Relaxed structures from a DFT study of these cases:
- MoCl5 adsorbed on a full inhibitor layer of ethanethiol (bound by EtSH → C2H5S* + ½ H2; 6.1 per nm²) on bare W(110)
- the reaction [C2H5S]* + MoCl5 → Cl* + [C2H5S]MoCl4 at a full inhibitor layer of ethanethiol (bound by EtSH → C2H5S* + ½ H2; 6.1 per nm²) on bare W(110)
- MoCl5 adsorbed on a full inhibitor layer of ethanethiol (bound by EtSH → C2H5S* + ½ H2; 6.1 per nm²), less one molecule per cell, on bare W(110)

They can include metastable forms and reference structures, such as a clean host or a free molecule. Learned potentials proposed many of the starting structures, and made any amorphous part.

A slab (C18Cl5H45MoS9W84, net moment 2 μB), relaxed in r2SCAN+rVV10 with the first 42 atoms held:
162
Lattice="12.9382 0 0 -5.9863 11.47 0 0 0 30" pbc="T T F"
W 3.862 0.273 6
W 11.586 0.819 6
W 6.373 1.365 6
W 1.159 1.912 6
W 8.883 2.458 6
W 3.669 3.004 6
W -1.545 3.55 6
W 6.179 4.096 6
W 0.965 4.643 6
W 8.69 5.189 6
W 3.476 5.735 6
W -1.738 6.281 6
W 5.986 6.827 6
W 0.772 7.374 6
W 8.497 7.92 6
W 3.283 8.466 6
W -1.931 9.012 6
W 5.793 9.558 6
W 0.579 10.104 6
W -4.635 10.651 6
W 3.09 11.197 6
W 0 0 8.235
W 7.724 0.546 8.235
W 2.51 1.092 8.235
W 10.235 1.639 8.235
W 5.021 2.185 8.235
W -0.193 2.731 8.235
W 7.531 3.277 8.235
W 2.317 3.823 8.235
W 10.042 4.37 8.235
W 4.828 4.916 8.235
W -0.386 5.462 8.235
W 7.338 6.008 8.235
W 2.124 6.554 8.235
W -3.09 7.101 8.235
W 4.635 7.647 8.235
W -0.579 8.193 8.235
W 7.145 8.739 8.235
W 1.931 9.285 8.235
W -3.283 9.832 8.235
W 4.441 10.378 8.235
W -0.772 10.924 8.235
W 3.85 0.268 10.47
W 11.592 0.816 10.453
W 6.374 1.363 10.492
W 1.155 1.923 10.454
W 8.892 2.469 10.47
W 3.673 3.005 10.466
W -1.549 3.547 10.468
W 6.172 4.096 10.472
W 0.977 4.637 10.453
W 8.698 5.192 10.501
W 3.471 5.745 10.464
W -1.724 6.28 10.457
W 5.99 6.841 10.48
W 0.768 7.375 10.46
W 8.478 7.917 10.461
W 3.284 8.457 10.463
W -1.933 9.01 10.497
W 5.778 9.563 10.46
W 0.583 10.102 10.469
W -4.646 10.645 10.479
W 3.084 11.201 10.457
W 0.009 0.024 12.611
W 7.742 0.54 12.62
W 10.247 1.624 12.646
W 5.025 2.18 12.616
W -0.372 5.455 12.606
W 7.298 5.956 12.625
W -0.561 8.216 12.65
W 1.928 9.27 12.645
W -3.266 9.83 12.626
W 4.433 10.373 12.638
W 2.52 1.091 12.654
W -0.171 2.703 12.674
W 2.321 3.818 12.65
W 10.049 4.359 12.653
W 4.818 4.911 12.664
W 2.14 6.545 12.685
W 4.618 7.632 12.675
W 7.119 8.752 12.75
W 7.547 3.252 12.768
W -3.093 7.114 12.762
W -0.752 10.93 12.766
S -1.359 6.726 14.4
S 8.092 7.305 14.41
S 9.369 2.91 14.516
S 5.739 3.613 14.529
S 5.983 10.222 14.517
S 1.035 10.593 14.527
S -2.541 11.23 14.492
S 1.253 2.908 14.681
S 3.511 6.754 14.717
H 0.482 0.281 15.74
H 11.738 0.797 15.707
H 7.532 1.168 15.733
H 3.868 2.653 15.696
H 0.184 4.828 15.662
H 5.298 1.607 15.814
H 2.219 8.499 15.758
H 2.851 11.445 15.838
C 7.76 0.121 15.943
C 4.937 2.632 15.92
H -1.824 3.778 15.897
H 3.947 8.839 15.877
H -4.066 10.064 15.924
C 6.409 11.419 15.908
C 1.017 4.209 15.996
H 1.924 4.818 15.983
C 3.187 8.067 16.008
C 10.062 3.586 16.12
C -3.087 10.502 16.125
H 6.087 6.117 16.242
C -1.452 6.958 16.23
C 7.946 7.202 16.24
H 5.913 7.878 16.229
H 9.543 4.53 16.291
H -0.114 8.642 16.33
H -2.373 9.705 16.336
H -2.351 7.548 16.393
H 8.555 6.348 16.537
H 0.675 7.064 16.45
C 6.5 7.05 16.627
H 8.396 8.113 16.639
H -1.596 5.972 16.673
C -0.208 7.633 16.739
H 2.256 0.942 16.896
H 10.351 1.664 17.075
C 2.858 0.087 17.206
C 9.867 2.623 17.267
H -0.06 2.856 17.307
C 5.283 3.248 17.256
C 0.774 3.562 17.343
H 4.926 4.277 17.325
C 6.195 10.79 17.266
C 1.234 11.131 17.278
H 0.147 11.226 17.326
H 3.86 0.446 17.446
H 6.361 3.255 17.429
C 3.213 7.459 17.397
H 6.866 9.949 17.449
H 5.169 10.431 17.385
H 8.808 2.448 17.459
H 2.477 6.661 17.506
H 1.489 10.09 17.479
H 4.189 7.047 17.645
H 1.659 3.023 17.688
H 6.431 7.058 17.717
H -0.256 7.683 17.829
H 12.367 0.061 18.048
H 7.645 0.272 18.079
H 4.817 2.677 18.065
H 0.526 4.321 18.09
H 2.982 8.222 18.146
H -3.56 11.133 18.115
H 10.296 3.064 18.17
Cl 7.982 4.981 18.937
Cl -2.893 8.53 18.935
Cl -1.754 5.481 19.37
Mo 9.156 6.669 19.948
Cl 7.127 7.872 20.223
Cl 9.532 6.444 22.136

A slab (C18Cl5H45MoS9W84, net moment 2 μB), relaxed in r2SCAN+rVV10 with the first 42 atoms held:
162
Lattice="12.9382 0 0 -5.9863 11.47 0 0 0 30" pbc="T T F"
W 3.862 0.273 6
W 11.586 0.819 6
W 6.373 1.365 6
W 1.159 1.912 6
W 8.883 2.458 6
W 3.669 3.004 6
W -1.545 3.55 6
W 6.179 4.096 6
W 0.965 4.643 6
W 8.69 5.189 6
W 3.476 5.735 6
W -1.738 6.281 6
W 5.986 6.827 6
W 0.772 7.374 6
W 8.497 7.92 6
W 3.283 8.466 6
W -1.931 9.012 6
W 5.793 9.558 6
W 0.579 10.104 6
W -4.635 10.651 6
W 3.09 11.197 6
W 0 0 8.235
W 7.724 0.546 8.235
W 2.51 1.092 8.235
W 10.235 1.639 8.235
W 5.021 2.185 8.235
W -0.193 2.731 8.235
W 7.531 3.277 8.235
W 2.317 3.823 8.235
W 10.042 4.37 8.235
W 4.828 4.916 8.235
W -0.386 5.462 8.235
W 7.338 6.008 8.235
W 2.124 6.554 8.235
W -3.09 7.101 8.235
W 4.635 7.647 8.235
W -0.579 8.193 8.235
W 7.145 8.739 8.235
W 1.931 9.285 8.235
W -3.283 9.832 8.235
W 4.441 10.378 8.235
W -0.772 10.924 8.235
W 3.852 0.268 10.467
W 11.594 0.818 10.458
W 6.373 1.367 10.496
W 1.154 1.925 10.455
W 8.893 2.469 10.465
W 3.672 3.004 10.467
W -1.548 3.548 10.466
W 6.165 4.097 10.464
W 0.977 4.635 10.459
W 8.695 5.189 10.499
W 3.468 5.744 10.467
W -1.722 6.28 10.459
W 5.991 6.843 10.481
W 0.769 7.377 10.458
W 8.48 7.915 10.462
W 3.284 8.457 10.463
W -1.933 9.01 10.495
W 5.78 9.562 10.462
W 0.586 10.105 10.468
W -4.648 10.643 10.479
W 3.085 11.2 10.457
W 0.012 0.023 12.617
W 7.742 0.54 12.62
W 2.521 1.092 12.635
W 10.255 1.622 12.636
W 5.018 2.187 12.624
W 10.054 4.36 12.641
W -0.378 5.46 12.609
W 7.298 5.955 12.621
W -0.557 8.225 12.645
W 1.929 9.274 12.648
W -3.264 9.827 12.628
W 4.434 10.367 12.634
W -0.167 2.707 12.688
W 2.311 3.815 12.668
W 4.815 4.911 12.656
W 2.14 6.552 12.679
W 4.619 7.631 12.676
W 7.542 3.253 12.768
W -3.084 7.112 12.765
W 7.124 8.75 12.759
W -0.753 10.935 12.77
S -1.336 6.765 14.41
S 8.101 7.289 14.414
S 9.3 2.93 14.472
S 5.749 3.622 14.529
S 5.986 10.201 14.508
S 1.044 10.608 14.532
S -2.55 11.25 14.482
S 1.169 3.009 14.73
S 3.511 6.733 14.713
H 1.131 5.272 15.573
H 7.538 1.19 15.735
H 5.277 1.578 15.746
H 2.227 8.486 15.744
H 8.851 0 15.834
H 0.445 0.262 15.766
H 11.675 0.695 15.785
H 3.912 2.711 15.767
C 7.774 0.145 15.946
C 4.989 2.615 15.924
H -0.367 4.396 15.947
H 3.956 8.812 15.881
C 6.392 11.347 15.941
C 0.722 4.335 15.954
H 10.092 4.643 15.964
C 3.189 8.046 16.003
H -4.01 10.075 15.97
C -3.05 10.564 16.147
C 9.579 3.7 16.153
H 6.111 6.058 16.218
C -1.473 7.087 16.228
C 7.957 7.168 16.243
H -2.378 7.684 16.322
H 5.914 7.814 16.266
H -0.113 8.756 16.258
H -2.298 9.809 16.376
H 8.572 3.914 16.514
H 8.588 6.326 16.531
C 6.516 6.982 16.633
H 0.637 7.191 16.601
H 8.387 8.086 16.648
H 11.352 2.597 16.682
H -1.628 6.129 16.726
C -0.255 7.795 16.756
H 2.235 1.01 16.864
C 10.354 2.795 17.077
C 2.86 0.179 17.197
H 9.842 1.841 17.224
C 5.45 3.139 17.265
H 2.349 3.942 17.327
C 1.257 3.982 17.326
C 6.228 10.669 17.282
H 0.167 11.245 17.336
C 1.255 11.156 17.285
H 3.85 0.571 17.43
H 6.529 3.03 17.391
H 5.202 4.193 17.393
C 3.195 7.43 17.388
H 6.945 9.859 17.436
H 5.224 10.255 17.404
H 2.481 6.609 17.467
H 1.517 10.117 17.487
H 0.878 3.016 17.667
H 4.175 7.041 17.658
H 6.451 6.955 17.724
H -0.383 7.952 17.83
H 10.461 3.289 18.045
H 7.663 0.303 18.083
H 4.965 2.583 18.072
H 0.937 4.729 18.058
H 2.922 8.179 18.137
H -3.548 11.236 18.116
H 6.386 11.397 18.082
Cl -3.027 8.575 18.921
Cl 8.062 4.896 19.039
Cl -1.688 5.603 19.366
Mo 9.164 6.674 19.98
Cl 7.074 7.753 20.286
Cl -3.326 6.513 22.159

A slab (C18Cl5H45MoS9W84, net moment 0.8 μB), relaxed in r2SCAN+rVV10 with the first 42 atoms held:
162
Lattice="12.9382 0 0 -5.9863 11.47 0 0 0 30" pbc="T T F"
W 3.862 0.273 6
W 11.586 0.819 6
W 6.373 1.365 6
W 1.159 1.912 6
W 8.883 2.458 6
W 3.669 3.004 6
W -1.545 3.55 6
W 6.179 4.096 6
W 0.965 4.643 6
W 8.69 5.189 6
W 3.476 5.735 6
W -1.738 6.281 6
W 5.986 6.827 6
W 0.772 7.374 6
W 8.497 7.92 6
W 3.283 8.466 6
W -1.931 9.012 6
W 5.793 9.558 6
W 0.579 10.104 6
W -4.635 10.651 6
W 3.09 11.197 6
W 0 0 8.235
W 7.724 0.546 8.235
W 2.51 1.092 8.235
W 10.235 1.639 8.235
W 5.021 2.185 8.235
W -0.193 2.731 8.235
W 7.531 3.277 8.235
W 2.317 3.823 8.235
W 10.042 4.37 8.235
W 4.828 4.916 8.235
W -0.386 5.462 8.235
W 7.338 6.008 8.235
W 2.124 6.554 8.235
W -3.09 7.101 8.235
W 4.635 7.647 8.235
W -0.579 8.193 8.235
W 7.145 8.739 8.235
W 1.931 9.285 8.235
W -3.283 9.832 8.235
W 4.441 10.378 8.235
W -0.772 10.924 8.235
W 8.912 2.447 10.429
W 3.444 5.73 10.416
W 3.295 8.457 10.431
W -1.912 9.014 10.421
W 0.573 10.117 10.441
W 3.856 0.306 10.504
W 11.583 0.815 10.456
W 6.365 1.358 10.494
W 1.146 1.911 10.499
W 3.661 3.015 10.539
W -1.565 3.541 10.481
W 6.195 4.1 10.47
W 0.96 4.643 10.51
W 8.686 5.194 10.486
W -1.745 6.267 10.469
W 5.983 6.83 10.5
W 0.758 7.389 10.45
W 8.472 7.914 10.454
W 5.804 9.587 10.468
W -4.622 10.655 10.461
W 3.102 11.211 10.49
W 4.629 7.724 12.542
W 7.659 3.207 12.552
W -0.443 5.471 12.626
W -3.052 7.078 12.601
W 1.977 9.28 12.564
W -3.224 9.711 12.559
W 7.68 0.508 12.696
W 5.103 2.339 12.704
W -0.176 2.729 12.661
W 4.627 5.065 12.681
W 7.264 6.001 12.739
W 2.108 6.512 12.702
W -0.545 8.3 12.663
W 7.189 8.691 12.692
W 4.427 10.356 12.711
W -0.787 10.931 12.712
W 6.951 11.434 12.702
W 2.56 1.048 12.786
W 10.241 1.634 12.785
W 2.214 3.785 12.821
W 10.058 4.351 12.773
S 6.2 4.111 14.189
S 4.322 0.969 14.442
S -4.373 10.78 14.363
S 11.283 0.235 14.489
S -2.176 5.971 14.503
S 3.186 5.446 14.586
S 9.425 2.961 14.678
Cl 0.578 7.226 14.679
Cl 3.286 9.247 14.699
S 1.038 2.688 14.781
S 7.517 7.464 14.762
Mo 0.746 9.676 14.837
Cl 7.491 0.484 15.23
H 5.309 6.871 15.462
H 5.63 8.571 15.691
Cl -1.502 9.447 15.715
H 11.414 2.546 15.887
H -0.177 4.445 15.92
C 6.039 7.575 15.851
C 5.875 4.158 15.989
H 7.009 10.192 15.977
H 3.526 2.38 16.147
C 10.574 3.183 16.139
H 5.027 3.494 16.125
H -2.009 4.197 16.063
H 1.542 4.58 16.146
H 5.544 5.175 16.147
H -3.207 7.307 16.131
C -5.009 10.744 16.127
H 9.772 0.564 16.238
C 3.839 1.335 16.2
C 0.72 3.884 16.157
C 10.781 0.17 16.333
H 0.739 0.324 16.315
H 2.936 0.747 16.327
C -2.774 6.321 16.27
H 3.606 7.15 16.304
C 3.051 6.218 16.363
H 2 6.488 16.401
H 9.36 5.617 16.478
H 7.408 2.802 16.649
H 11.44 0.927 16.746
H 7.864 4.503 16.676
C 7.048 3.807 16.852
H -3.932 9.078 16.977
H 4.094 9.665 16.979
H -0.876 7.01 17.058
H 5.771 1.612 17.154
Cl 1.331 9.249 17.241
C -4.177 10.111 17.215
C 4.854 1.044 17.278
C -1.698 6.348 17.332
C 6.379 7.353 17.313
C 4.801 10.44 17.253
H -0.868 11.457 17.305
H 3.14 4.323 17.447
H 5.787 10.015 17.421
H -3.244 10.627 17.421
H 9.299 2.088 17.548
H -0.107 2.381 17.499
C 9.996 2.925 17.519
C 0.666 3.151 17.483
H 6.781 6.356 17.495
H -1.301 5.361 17.572
C 3.425 5.369 17.561
H 7.131 8.066 17.649
H 1.616 2.653 17.693
H 4.483 5.406 17.805
H 9.479 3.802 17.907
H 6.76 3.87 17.907
H 5.493 7.489 17.94
H -4.776 10.122 18.133
H 4.414 1.314 18.245
H 10.804 2.701 18.22
H -2.137 6.755 18.249
H 4.458 10.831 18.219
H 0.466 3.846 18.303
H 2.877 5.761 18.423

A slab (C18Cl5H45MoS9W84, net moment 0.9 μB), relaxed in r2SCAN+rVV10 with the first 42 atoms held:
162
Lattice="12.9382 0 0 -5.9863 11.47 0 0 0 30" pbc="T T F"
W 3.862 0.273 6
W 11.586 0.819 6
W 6.373 1.365 6
W 1.159 1.912 6
W 8.883 2.458 6
W 3.669 3.004 6
W -1.545 3.55 6
W 6.179 4.096 6
W 0.965 4.643 6
W 8.69 5.189 6
W 3.476 5.735 6
W -1.738 6.281 6
W 5.986 6.827 6
W 0.772 7.374 6
W 8.497 7.92 6
W 3.283 8.466 6
W -1.931 9.012 6
W 5.793 9.558 6
W 0.579 10.104 6
W -4.635 10.651 6
W 3.09 11.197 6
W 0 0 8.235
W 7.724 0.546 8.235
W 2.51 1.092 8.235
W 10.235 1.639 8.235
W 5.021 2.185 8.235
W -0.193 2.731 8.235
W 7.531 3.277 8.235
W 2.317 3.823 8.235
W 10.042 4.37 8.235
W 4.828 4.916 8.235
W -0.386 5.462 8.235
W 7.338 6.008 8.235
W 2.124 6.554 8.235
W -3.09 7.101 8.235
W 4.635 7.647 8.235
W -0.579 8.193 8.235
W 7.145 8.739 8.235
W 1.931 9.285 8.235
W -3.283 9.832 8.235
W 4.441 10.378 8.235
W -0.772 10.924 8.235
W 8.912 2.447 10.429
W 3.443 5.73 10.416
W 0.757 7.389 10.449
W 3.294 8.457 10.431
W -1.912 9.014 10.422
W 0.573 10.118 10.443
W 3.857 0.306 10.505
W 11.583 0.815 10.456
W 6.366 1.359 10.495
W 1.147 1.911 10.499
W 3.662 3.015 10.539
W -1.565 3.54 10.48
W 6.196 4.101 10.472
W 0.96 4.643 10.509
W 8.686 5.193 10.488
W -1.746 6.267 10.467
W 5.982 6.83 10.5
W 8.472 7.914 10.454
W 5.804 9.587 10.468
W -4.621 10.655 10.46
W 3.102 11.211 10.49
W 4.628 7.725 12.541
W 7.664 3.202 12.56
W -0.444 5.467 12.621
W -3.05 7.079 12.602
W 1.977 9.28 12.565
W -3.225 9.712 12.561
W 7.679 0.507 12.698
W 5.105 2.342 12.704
W -0.175 2.727 12.661
W 4.62 5.069 12.679
W 7.265 6.002 12.738
W 2.103 6.514 12.703
W -0.541 8.297 12.662
W 7.189 8.69 12.69
W 4.428 10.356 12.71
W -0.787 10.93 12.715
W 6.955 11.432 12.704
W 2.562 1.051 12.785
W 10.242 1.633 12.783
W 2.211 3.785 12.823
W 10.059 4.352 12.772
S 6.197 4.123 14.183
S 4.325 0.974 14.443
S -4.365 10.789 14.365
S 11.287 0.235 14.485
S -2.172 5.973 14.504
S 3.181 5.449 14.584
S 9.417 2.959 14.669
Cl 0.577 7.238 14.686
Cl 3.288 9.248 14.699
S 1.031 2.696 14.785
S 7.519 7.468 14.761
Mo 0.75 9.684 14.842
Cl 7.49 0.491 15.234
H 5.31 6.88 15.457
H 5.635 8.578 15.689
Cl -1.492 9.464 15.733
C 6.041 7.582 15.849
H 11.398 2.562 15.892
H -0.211 4.444 15.907
C 5.873 4.168 15.983
H 7.015 10.191 15.973
H 3.524 2.391 16.141
C 10.548 3.185 16.147
H 5.028 3.502 16.119
H -2.052 4.205 16.081
H 1.505 4.609 16.139
H 5.54 5.185 16.141
H -3.192 7.327 16.124
C -5.006 10.749 16.127
H 9.776 0.56 16.232
C 3.839 1.346 16.2
C 0.695 3.899 16.151
C 10.787 0.173 16.33
H 0.736 0.327 16.315
H 2.937 0.757 16.328
C -2.771 6.336 16.269
H 3.616 7.142 16.306
C 3.05 6.218 16.362
H 2.003 6.501 16.398
H 9.354 5.643 16.479
H 7.406 2.814 16.641
H 11.442 0.935 16.739
H 7.865 4.515 16.662
C 7.048 3.82 16.843
H -3.926 9.087 16.983
H 4.112 9.665 16.98
H -0.875 7.016 17.066
H 5.771 1.629 17.152
Cl 1.346 9.247 17.245
C -4.176 10.119 17.218
H 5.117 0.006 17.313
C 4.854 1.063 17.28
C -1.699 6.355 17.335
C 6.377 7.358 17.311
C 4.812 10.447 17.254
H 3.136 4.311 17.424
H 5.8 10.03 17.43
H -3.245 10.639 17.426
H 9.27 2.068 17.539
H -0.124 2.399 17.499
C 9.967 2.906 17.521
C 0.646 3.172 17.48
H 6.785 6.363 17.491
H -1.306 5.366 17.572
C 3.412 5.358 17.555
H 1.598 2.679 17.693
H 7.124 8.074 17.651
H 4.467 5.399 17.813
H 9.452 3.778 17.922
H 6.764 3.886 17.898
H 5.488 7.486 17.936
H -4.777 10.13 18.135
H 4.413 1.339 18.244
H 10.776 2.671 18.219
H 4.461 10.839 18.216
H 0.442 3.869 18.298
H -2.142 6.76 18.252
H 2.85 5.734 18.415

A slab (C18Cl5H45MoS9W84, net moment 2.7 μB), relaxed in r2SCAN+rVV10 with the first 42 atoms held:
162
Lattice="12.9382 0 0 -5.9863 11.47 0 0 0 30" pbc="T T F"
W 3.862 0.273 6
W 11.586 0.819 6
W 6.373 1.365 6
W 1.159 1.912 6
W 8.883 2.458 6
W 3.669 3.004 6
W -1.545 3.55 6
W 6.179 4.096 6
W 0.965 4.643 6
W 8.69 5.189 6
W 3.476 5.735 6
W -1.738 6.281 6
W 5.986 6.827 6
W 0.772 7.374 6
W 8.497 7.92 6
W 3.283 8.466 6
W -1.931 9.012 6
W 5.793 9.558 6
W 0.579 10.104 6
W -4.635 10.651 6
W 3.09 11.197 6
W 0 0 8.235
W 7.724 0.546 8.235
W 2.51 1.092 8.235
W 10.235 1.639 8.235
W 5.021 2.185 8.235
W -0.193 2.731 8.235
W 7.531 3.277 8.235
W 2.317 3.823 8.235
W 10.042 4.37 8.235
W 4.828 4.916 8.235
W -0.386 5.462 8.235
W 7.338 6.008 8.235
W 2.124 6.554 8.235
W -3.09 7.101 8.235
W 4.635 7.647 8.235
W -0.579 8.193 8.235
W 7.145 8.739 8.235
W 1.931 9.285 8.235
W -3.283 9.832 8.235
W 4.441 10.378 8.235
W -0.772 10.924 8.235
W 1.158 1.915 10.449
W 3.685 3.006 10.442
W 0.981 4.636 10.439
W 3.475 5.757 10.431
W 0.765 7.388 10.448
W 8.491 7.936 10.448
W 3.85 0.268 10.461
W 11.59 0.823 10.499
W 6.371 1.372 10.493
W 8.902 2.465 10.516
W -1.558 3.541 10.508
W 6.189 4.112 10.456
W 8.694 5.193 10.517
W -1.727 6.27 10.455
W 5.992 6.838 10.464
W 3.306 8.466 10.463
W -1.937 9.014 10.526
W 5.768 9.579 10.455
W 0.588 10.09 10.458
W -4.642 10.645 10.483
W 3.093 11.197 10.469
W 7.662 0.489 12.605
W 2.52 1.1 12.581
W 5.026 2.192 12.614
W 2.367 3.864 12.601
W 4.845 4.938 12.572
W -0.3 5.529 12.576
W 7.353 6.009 12.637
W 2.158 6.528 12.64
W 7.094 8.72 12.586
W 1.932 9.295 12.63
W 10.192 1.596 12.74
W -0.104 2.741 12.715
W -3.103 7.105 12.74
W 4.623 7.632 12.705
W -0.588 8.158 12.666
W -3.276 9.871 12.747
W 6.934 11.46 12.682
W 7.569 3.319 12.778
W 10.083 4.431 12.787
W 4.431 10.371 12.751
W -0.759 10.931 12.769
S 5.775 3.766 14.44
S -1.8 5.966 14.447
S -4.352 8.358 14.376
S 8.408 1.786 14.469
Cl 11.215 2.834 14.535
S 0.415 9.557 14.476
S -2.407 11.431 14.485
S 1.522 2.92 14.613
S 3.336 6.53 14.742
Cl 0.242 0.161 15.169
H 5.902 8.582 15.163
S 4.248 10.254 15.272
H 8.127 5.727 15.498
H 4.036 2.74 15.696
H 6.628 6.621 15.704
H 1.354 7.469 15.663
H 1.328 5.024 15.765
C 5.091 2.891 15.932
H 5.591 1.924 15.951
C 1.031 4.011 16.026
C 5.462 9.086 16.033
H 1.808 10.67 16.003
H 0.185 11.384 15.965
H 7.889 3.449 16.06
H -0.05 3.937 16.068
C 7.628 6.482 16.116
C 2.368 7.44 16.061
C 8.41 7.777 16.126
H 2.742 8.462 16.099
C 0.742 10.461 16.099
C 8.484 2.547 16.191
H -2.064 9.798 16.184
H -3.715 10.474 16.222
C -2.655 10.715 16.196
H 9.532 2.815 16.304
C -2.042 5.628 16.269
H -1.713 4.603 16.431
H 9.827 5.661 16.447
H 6.358 9.674 16.36
H -3.517 7.673 16.507
H 7.926 8.58 16.683
H -0.198 6.563 16.84
H 4.845 7.153 16.752
H -1.578 7.641 16.935
H 4.815 4.676 17.101
H 7.524 6.091 17.132
C -1.253 6.612 17.096
C 5.096 8.132 17.15
Mo 5.6 11.387 17.053
H 3.073 1.103 17.236
C 5.297 3.702 17.192
C 3.672 0.198 17.315
H 4.727 0.467 17.345
H 6.978 1.482 17.347
C 8.047 1.684 17.34
C 1.627 3.489 17.315
H 2.709 3.609 17.336
H 8.592 0.743 17.376
H 6.353 3.863 17.409
C 2.417 6.746 17.422
C 0.435 9.763 17.398
H 1.371 2.438 17.455
H 3.259 6.062 17.512
H 0.94 8.806 17.482
H 1.523 6.158 17.612
H -0.628 9.612 17.569
Cl 11.456 2.165 17.756
H 5.955 8.029 17.817
H 4.285 8.507 17.761
H 4.859 3.179 18.047
H 1.21 4.026 18.17
H -1.361 6.38 18.159
H 2.511 7.473 18.23
H 0.818 10.394 18.207
H 8.303 2.208 18.265
H -2.575 11.196 18.265
Cl -5.459 10.859 18.414
Cl 4.054 10.757 18.752

A slab (C16ClH40S8W84), relaxed in r2SCAN+rVV10 with the first 42 atoms held:
149
Lattice="12.9382 0 0 -5.9863 11.47 0 0 0 30" pbc="T T F"
W 3.862 0.273 6
W 11.586 0.819 6
W 6.373 1.365 6
W 1.159 1.912 6
W 8.883 2.458 6
W 3.669 3.004 6
W -1.545 3.55 6
W 6.179 4.096 6
W 0.965 4.643 6
W 8.69 5.189 6
W 3.476 5.735 6
W -1.738 6.281 6
W 5.986 6.827 6
W 0.772 7.374 6
W 8.497 7.92 6
W 3.283 8.466 6
W -1.931 9.012 6
W 5.793 9.558 6
W 0.579 10.104 6
W -4.635 10.651 6
W 3.09 11.197 6
W 0 0 8.235
W 7.724 0.546 8.235
W 2.51 1.092 8.235
W 10.235 1.639 8.235
W 5.021 2.185 8.235
W -0.193 2.731 8.235
W 7.531 3.277 8.235
W 2.317 3.823 8.235
W 10.042 4.37 8.235
W 4.828 4.916 8.235
W -0.386 5.462 8.235
W 7.338 6.008 8.235
W 2.124 6.554 8.235
W -3.09 7.101 8.235
W 4.635 7.647 8.235
W -0.579 8.193 8.235
W 7.145 8.739 8.235
W 1.931 9.285 8.235
W -3.283 9.832 8.235
W 4.441 10.378 8.235
W -0.772 10.924 8.235
W 3.299 8.446 10.437
W 5.782 9.563 10.44
W 3.834 0.287 10.451
W 11.601 0.83 10.462
W 6.38 1.357 10.481
W 1.148 1.93 10.484
W 8.871 2.449 10.485
W 3.675 3.008 10.457
W -1.549 3.537 10.493
W 6.167 4.105 10.461
W 0.973 4.644 10.459
W 8.702 5.204 10.487
W 3.48 5.743 10.471
W -1.724 6.291 10.49
W 5.992 6.825 10.47
W 0.765 7.38 10.475
W 8.499 7.933 10.467
W -1.93 8.994 10.497
W 0.579 10.107 10.467
W -4.633 10.647 10.458
W 3.097 11.202 10.485
W 7.563 3.292 12.649
W 2.319 3.84 12.633
W 10.027 4.335 12.65
W -0.359 5.529 12.618
W 7.318 5.941 12.629
W 7.131 8.769 12.634
W 1.977 9.282 12.594
W 4.424 10.316 12.587
W -0.782 10.986 12.597
W 6.931 11.433 12.602
W 2.527 1.09 12.666
W 10.229 1.628 12.742
W 5.001 2.169 12.654
W -0.168 2.75 12.733
W 4.847 4.881 12.704
W 2.141 6.545 12.694
W 4.647 7.639 12.661
W -0.546 8.262 12.731
W -3.278 9.872 12.699
W 7.73 0.481 12.777
W -3.061 7.196 12.796
S 8.531 2.014 14.45
S -1.993 5.691 14.379
S 8.021 7.415 14.386
S 0.544 10.056 14.373
Cl 11.878 1.047 14.595
S 1.301 3.177 14.704
S 5.412 3.483 14.691
S 3.576 6.758 14.7
S -3.105 11.23 14.724
H 2.836 8.943 15.342
H -5.339 10.536 15.438
H 0.409 5.265 15.542
H 3.303 2.896 15.77
H 5.262 8.985 15.824
C 3.294 8.135 15.914
C 1.109 4.537 15.952
H 2.084 5.023 16.011
C -4.401 10.732 15.962
C 4.338 2.927 16.104
H 6.134 5.982 16.135
H 7.664 5.148 16.245
C -2.127 5.664 16.221
C 7.821 7.309 16.232
C 0.573 9.879 16.249
H 3.399 11.373 16.214
C 8.298 1.768 16.277
H 4.645 1.896 16.287
H 7.263 1.431 16.366
H 9.746 5.558 16.423
H -1.921 7.805 16.351
H 0.618 8.801 16.397
H -4.028 9.782 16.351
H -1.624 4.748 16.528
H 7.242 8.192 16.497
C 7.119 6.025 16.601
H 2.577 7.739 16.641
C 4.569 8.598 16.579
H -1.542 10.059 16.645
H 1.526 10.311 16.555
H 5.316 0.106 16.734
H 1.079 1.231 16.664
H 8.378 2.764 16.718
H -0.439 6.912 16.693
H 8.819 7.408 16.657
C 9.3 0.788 16.85
C -1.521 6.907 16.831
H 10.292 1.233 16.923
C -0.6 10.51 16.952
C 1.448 0.289 17.066
H 4.237 4.829 17.128
H 5.055 7.782 17.118
H -0.197 3.329 17.204
C 4.543 3.799 17.325
C 0.692 3.96 17.292
H 4.363 9.398 17.297
H 2.412 0.482 17.546
H 5.591 3.814 17.633
H 1.485 3.34 17.712
H 6.999 5.957 17.687
H 8.989 0.47 17.849
H -5.237 11.408 17.833
H -1.732 6.957 17.903
H 0.476 4.759 18.009
H -0.485 10.386 18.034
H 3.953 3.42 18.165

A molecule (C2Cl4H5MoS, net moment 1 μB), relaxed in r2SCAN+rVV10:
13
C2Cl4H5MoS
C -0.478 -2.036 1.241
C 0.21 -1.076 0.287
S -0.68 0.522 0.338
H -1.517 -2.202 0.959
H 0.038 -2.997 1.217
H -0.457 -1.664 2.266
H 1.246 -0.889 0.565
H 0.194 -1.433 -0.742
Mo 0.163 2.095 -1.014
Cl 1.713 3.416 -0.053
Cl -0.741 2.129 -3.076
Cl -1.533 3.453 -0.215
Cl 1.84 0.683 -1.774
